Relaxed structures: Fm-3m NbC(100) on Fm-3m LaSb(100)

2 cells of NbC(100) on 1 of LaSb(100), with [010] along [011]; the film is strained by +3.3% and +3.3% in the plane and −1.0% along its normal. The learned potential PET-MAD placed the film on the substrate, for up to three pairs of terminations. DFT then relaxed up to 6 Å on each side of the interface, with the rest of the substrate held and the rest of the film rigid, and the same atoms of each slab alone.

The interface (12 C, 4 La, 12 Nb and 4 Sb atoms), relaxed in r2SCAN+rVV10:
32
Lattice="4.6235 0 0 0 4.6235 0 0 0 38.4" pbc="T T F"
Sb 4.62 0.015 7.443
La 2.312 2.329 7.604
La 0.005 0.013 10.732
Sb 2.307 2.323 10.762
Sb 0.011 0.006 13.982
La 2.323 2.317 13.992
La 0.047 4.615 17.245
Sb 2.336 2.309 17.355
C 0.112 4.597 20.002
C 2.433 2.283 20.145
Nb 0.121 2.285 20.203
Nb 2.423 4.595 20.204
C 0.117 2.285 22.288
Nb 2.429 2.284 22.337
Nb 0.113 4.596 22.31
C 2.426 4.595 22.288
Nb 0.114 2.285 24.494
C 2.433 2.285 24.526
C 0.111 4.594 24.518
Nb 2.431 4.595 24.493
C 0.117 2.284 26.734
Nb 2.429 2.284 26.734
Nb 0.117 4.596 26.734
C 2.429 4.596 26.734
Nb 0.118 2.285 28.914
Nb 2.429 4.597 28.914
C 2.429 2.284 28.974
C 0.117 4.596 28.974
Nb 2.429 2.287 31.011
Nb 0.117 4.598 31.011
C 0.119 2.283 31.202
C 2.43 4.595 31.202

The strained slab of Fm-3m NbC(100) alone (12 C and 12 Nb atoms), relaxed in r2SCAN+rVV10:
24
Lattice="4.6235 0 0 0 4.6235 0 0 0 25.6" pbc="T T F"
C 2.44 2.272 7.245
C 0.128 4.584 7.245
Nb 0.128 2.273 7.397
Nb 2.44 4.585 7.397
C 0.128 2.273 9.447
C 2.44 4.584 9.447
Nb 2.44 2.272 9.502
Nb 0.128 4.584 9.502
Nb 0.128 2.272 11.658
C 2.44 2.272 11.7
C 0.128 4.584 11.7
Nb 2.44 4.584 11.658
C 0.128 2.272 13.907
Nb 2.439 2.272 13.907
Nb 0.128 4.584 13.907
C 2.439 4.584 13.907
Nb 0.128 2.274 16.087
C 2.439 2.273 16.148
C 0.128 4.585 16.148
Nb 2.44 4.586 16.087
Nb 2.44 2.275 18.184
Nb 0.128 4.587 18.184
C 0.129 2.272 18.375
C 2.441 4.583 18.375
